Relaxed structures from a DFT study of the reaction Al (adatom) + In (top layer) → Al (top layer) + In (adatom) (an adatom's exchange into the top layer) on clean InP(110)

They can include metastable forms and reference structures, such as a clean host or a free molecule. Learned potentials proposed many of the starting structures, and made any amorphous part.

A slab (AlH12In30P30, net moment 1 μB), relaxed in r2SCAN+rVV10 with the first 24 atoms held:
73
Lattice="12.4857 0 0 0 11.7716 0 0 0 25" pbc="T T F"
H 0 1.01 6
H 4.162 1.01 6
H 8.324 1.01 6
H 0 6.896 6
H 4.162 6.896 6
H 8.324 6.896 6
H 2.081 3.589 6.261
H 6.243 3.589 6.261
H 10.405 3.589 6.261
H 2.081 9.475 6.261
H 6.243 9.475 6.261
H 10.405 9.475 6.261
In 0 0 7.429
In 4.162 0 7.429
In 8.324 0 7.429
P 2.081 4.414 7.429
P 6.243 4.414 7.429
P 10.405 4.414 7.429
In 0 5.886 7.429
In 4.162 5.886 7.429
In 8.324 5.886 7.429
P 2.081 10.3 7.429
P 6.243 10.3 7.429
P 10.405 10.3 7.429
P 0 1.377 9.54
P 4.168 1.386 9.54
P 8.318 1.386 9.54
In 2.08 2.852 9.465
In 6.243 2.87 9.483
In 10.406 2.851 9.464
P 0 7.299 9.511
P 4.171 7.271 9.539
P 8.314 7.271 9.539
In 2.097 8.751 9.48
In 6.243 8.759 9.485
In 10.388 8.751 9.479
P 10.398 4.34 11.55
In 0 5.811 11.542
P 2.088 4.34 11.551
P 6.243 4.303 11.607
In 4.179 5.812 11.61
In 8.307 5.812 11.61
P 2.102 10.176 11.597
P 6.243 10.162 11.622
P 10.384 10.176 11.597
In 0 11.617 11.571
In 4.176 11.664 11.589
In 8.309 11.663 11.588
P 0 1.307 13.646
In 2.048 2.808 13.592
In 10.437 2.807 13.59
P 0.001 7.367 13.585
P 4.155 1.375 13.679
P 8.329 1.375 13.678
In 6.242 2.838 13.735
P 4.136 7.243 13.732
P 8.351 7.243 13.731
In 6.243 8.709 13.791
In 2.094 8.826 13.804
In 10.394 8.826 13.803
In 0 5.52 15.215
In 4.19 5.322 15.421
In 8.294 5.317 15.41
In 4.141 11.26 15.373
In 8.344 11.26 15.372
P 1.906 4.048 15.897
P 10.576 4.05 15.892
In -0.001 11.55 15.875
P 6.244 4.005 16.031
P 2.068 10.043 16.025
P 6.243 10.038 15.984
P 10.417 10.042 16.025
Al 12.483 2.439 16.28

A slab (AlH12In30P30, net moment 1 μB), relaxed in r2SCAN+rVV10 with the first 24 atoms held:
73
Lattice="12.4857 0 0 0 11.7716 0 0 0 25" pbc="T T F"
H 0 1.01 6
H 4.162 1.01 6
H 8.324 1.01 6
H 0 6.896 6
H 4.162 6.896 6
H 8.324 6.896 6
H 2.081 3.589 6.261
H 6.243 3.589 6.261
H 10.405 3.589 6.261
H 2.081 9.475 6.261
H 6.243 9.475 6.261
H 10.405 9.475 6.261
In 0 0 7.429
In 4.162 0 7.429
In 8.324 0 7.429
P 2.081 4.414 7.429
P 6.243 4.414 7.429
P 10.405 4.414 7.429
In 0 5.886 7.429
In 4.162 5.886 7.429
In 8.324 5.886 7.429
P 2.081 10.3 7.429
P 6.243 10.3 7.429
P 10.405 10.3 7.429
In 2.081 8.729 9.448
P 4.172 1.404 9.521
P 8.324 1.386 9.539
P 12.476 1.404 9.521
In 2.081 2.863 9.476
In 6.253 2.873 9.486
In 10.394 2.873 9.486
P 4.168 7.267 9.54
P 8.324 7.263 9.544
P 12.48 7.267 9.54
In 6.248 8.748 9.481
In 10.399 8.748 9.481
P 2.081 10.273 11.492
P 2.081 4.279 11.593
P 6.25 4.279 11.621
P 10.398 4.278 11.621
In 4.17 5.748 11.58
In 12.477 5.748 11.58
In 8.324 5.773 11.599
P 6.261 10.196 11.598
P 10.386 10.196 11.598
In 4.205 11.701 11.569
In 8.324 11.719 11.624
In 12.443 11.701 11.569
In 2.081 8.717 13.473
P 0.013 7.248 13.631
P 4.149 7.246 13.631
P 0.001 1.384 13.676
P 4.163 1.385 13.676
P 8.324 1.445 13.725
P 8.323 7.263 13.678
In 6.23 8.712 13.717
In 10.416 8.713 13.717
In 2.081 2.893 13.774
In 6.211 2.934 13.847
In 10.437 2.933 13.847
In 4.276 11.249 15.288
In 12.373 11.247 15.289
In 8.324 11.269 15.313
In 8.324 5.411 15.41
In 0.11 5.623 15.641
In 4.054 5.628 15.65
P 2.083 10.016 15.774
P 2.082 4.063 15.978
P 6.185 4.263 16.032
P 10.464 4.263 16.031
P 6.278 9.961 15.982
P 10.371 9.961 15.983
Al 2.092 7.683 16.611

A slab (AlH12In30P30, net moment 1 μB), relaxed in r2SCAN+rVV10 with the first 24 atoms held:
73
Lattice="12.4857 0 0 0 11.7716 0 0 0 25" pbc="T T F"
H 0 1.01 6
H 4.162 1.01 6
H 8.324 1.01 6
H 0 6.896 6
H 4.162 6.896 6
H 8.324 6.896 6
H 2.081 3.589 6.261
H 6.243 3.589 6.261
H 10.405 3.589 6.261
H 2.081 9.475 6.261
H 6.243 9.475 6.261
H 10.405 9.475 6.261
In 0 0 7.429
In 4.162 0 7.429
In 8.324 0 7.429
P 2.081 4.414 7.429
P 6.243 4.414 7.429
P 10.405 4.414 7.429
In 0 5.886 7.429
In 4.162 5.886 7.429
In 8.324 5.886 7.429
P 2.081 10.3 7.429
P 6.243 10.3 7.429
P 10.405 10.3 7.429
P -0.001 1.39 9.534
P 4.163 1.39 9.534
P 8.324 1.396 9.529
In 2.081 2.862 9.474
In 6.242 2.866 9.48
In 10.405 2.866 9.48
P 4.163 7.275 9.533
P 8.324 7.272 9.536
P 12.484 7.275 9.533
In 2.081 8.747 9.476
In 6.244 8.749 9.477
In 10.403 8.749 9.477
P 2.081 4.311 11.582
P 6.247 4.295 11.602
P 10.401 4.295 11.602
In 4.174 5.778 11.58
In 8.324 5.785 11.587
In 12.474 5.778 11.58
P 2.081 10.198 11.584
P 6.254 10.197 11.584
P 10.393 10.197 11.584
In 4.17 11.672 11.579
In 8.324 11.695 11.585
In 12.478 11.672 11.579
P 4.174 7.287 13.632
P 12.474 7.287 13.631
P 4.169 1.375 13.675
P 8.324 1.402 13.675
P 12.479 1.375 13.676
In 2.081 2.837 13.686
P 8.324 7.268 13.673
In 2.081 8.747 13.717
In 6.249 8.76 13.729
In 10.399 8.76 13.729
In 6.233 2.88 13.767
In 10.415 2.88 13.767
In 4.166 11.242 15.325
In 12.483 11.242 15.326
In 8.325 11.268 15.317
In 8.325 5.386 15.352
In 4.274 5.579 15.493
In 12.375 5.581 15.495
P 2.081 4.19 15.851
P 6.251 4.139 16.005
P 10.397 4.138 16.005
P 2.081 9.992 15.966
P 6.251 10.011 15.971
P 10.397 10.011 15.972
Al 2.081 6.329 17.134

A slab (AlH12In30P30, net moment 1 μB), relaxed in r2SCAN+rVV10 with the first 24 atoms held:
73
Lattice="12.4857 0 0 0 11.7716 0 0 0 22.5" pbc="T T F"
H 0 1.01 6
H 4.162 1.01 6
H 8.324 1.01 6
H 0 6.896 6
H 4.162 6.896 6
H 8.324 6.896 6
H 2.081 3.589 6.261
H 6.243 3.589 6.261
H 10.405 3.589 6.261
H 2.081 9.475 6.261
H 6.243 9.475 6.261
H 10.405 9.475 6.261
In 0 0 7.429
In 4.162 0 7.429
In 8.324 0 7.429
P 2.081 4.414 7.429
P 6.243 4.414 7.429
P 10.405 4.414 7.429
In 0 5.886 7.429
In 4.162 5.886 7.429
In 8.324 5.886 7.429
P 2.081 10.3 7.429
P 6.243 10.3 7.429
P 10.405 10.3 7.429
P 0.002 1.38 9.53
P 4.175 1.384 9.545
P 8.314 1.383 9.543
In 10.403 2.847 9.458
In 2.086 2.853 9.471
In 6.244 2.877 9.488
P 0.003 7.308 9.504
P 4.17 7.26 9.548
P 8.308 7.274 9.538
In 2.11 8.75 9.478
In 10.383 8.747 9.475
In 6.231 8.758 9.488
P 10.403 4.352 11.532
In 0.008 5.821 11.531
In 12.483 11.594 11.535
P 2.088 4.345 11.557
P 6.241 4.323 11.606
In 8.312 5.817 11.609
P 6.243 10.135 11.645
P 2.113 10.178 11.593
P 10.372 10.168 11.594
In 4.186 11.665 11.598
In 8.299 11.658 11.593
In 4.172 5.827 11.651
In 10.43 2.789 13.542
P 0 1.31 13.574
In 2.048 2.823 13.604
P 0.028 7.419 13.555
P 4.155 1.392 13.681
P 8.304 1.393 13.667
In 6.215 2.887 13.743
P 4.125 7.193 13.795
P 8.379 7.224 13.761
In 6.218 8.668 13.817
In 2.146 8.847 13.816
In 10.411 8.848 13.821
In 0.026 5.567 15.155
In 8.253 5.27 15.371
In 4.145 11.282 15.38
In 8.327 11.28 15.358
P 10.571 4.122 15.811
In 12.461 11.638 15.786
P 1.85 4.04 15.902
In 4.227 5.619 15.918
P 6.24 10.041 15.985
P 2.036 10.121 16.021
P 10.423 10.103 16.024
P 6.258 3.986 16.056
Al 12.46 2.536 16.316

A slab (AlH12In30P30, net moment 1 μB), relaxed in r2SCAN+rVV10 with the first 24 atoms held:
73
Lattice="12.4857 0 0 0 11.7716 0 0 0 22.5" pbc="T T F"
H 0 1.01 6
H 4.162 1.01 6
H 8.324 1.01 6
H 0 6.896 6
H 4.162 6.896 6
H 8.324 6.896 6
H 2.081 3.589 6.261
H 6.243 3.589 6.261
H 10.405 3.589 6.261
H 2.081 9.475 6.261
H 6.243 9.475 6.261
H 10.405 9.475 6.261
In 0 0 7.429
In 4.162 0 7.429
In 8.324 0 7.429
P 2.081 4.414 7.429
P 6.243 4.414 7.429
P 10.405 4.414 7.429
In 0 5.886 7.429
In 4.162 5.886 7.429
In 8.324 5.886 7.429
P 2.081 10.3 7.429
P 6.243 10.3 7.429
P 10.405 10.3 7.429
P 4.16 1.404 9.52
P 8.332 1.384 9.538
P 12.479 1.385 9.535
In 2.069 2.863 9.473
In 6.255 2.863 9.481
In 10.404 2.869 9.478
P 4.165 7.272 9.528
P 8.325 7.277 9.537
P 12.481 7.275 9.544
In 2.085 8.742 9.471
In 6.24 8.752 9.477
In 10.403 8.755 9.483
P 2.068 4.3 11.576
P 6.257 4.298 11.591
P 10.402 4.281 11.605
In 4.163 5.757 11.564
In 8.331 5.785 11.586
In 12.476 5.777 11.592
P 2.079 10.195 11.581
P 6.242 10.23 11.574
P 10.408 10.182 11.613
In 4.15 11.703 11.568
In 8.338 11.695 11.608
In 12.484 11.674 11.587
P 4.144 1.497 13.618
P 4.171 7.223 13.617
P 0.036 1.364 13.691
P 8.306 1.402 13.714
P 0.008 7.211 13.733
P 8.306 7.278 13.67
In 2.11 8.683 13.666
In 6.204 8.725 13.653
In 10.412 8.697 13.735
In 10.436 2.846 13.772
In 2.054 2.974 13.794
In 6.236 2.96 13.803
Al 0.016 5.4 15.229
In 4.155 11.385 15.224
In 8.353 11.237 15.324
In 12.456 11.225 15.326
In 8.345 5.382 15.353
In 4.133 5.727 15.724
P 1.951 4.337 15.922
P 10.557 4.284 15.883
P 2.151 10.026 15.891
P 6.168 10.042 15.893
P 6.225 4.216 16.008
P 10.402 9.955 15.996
In 4.149 8.345 17.336
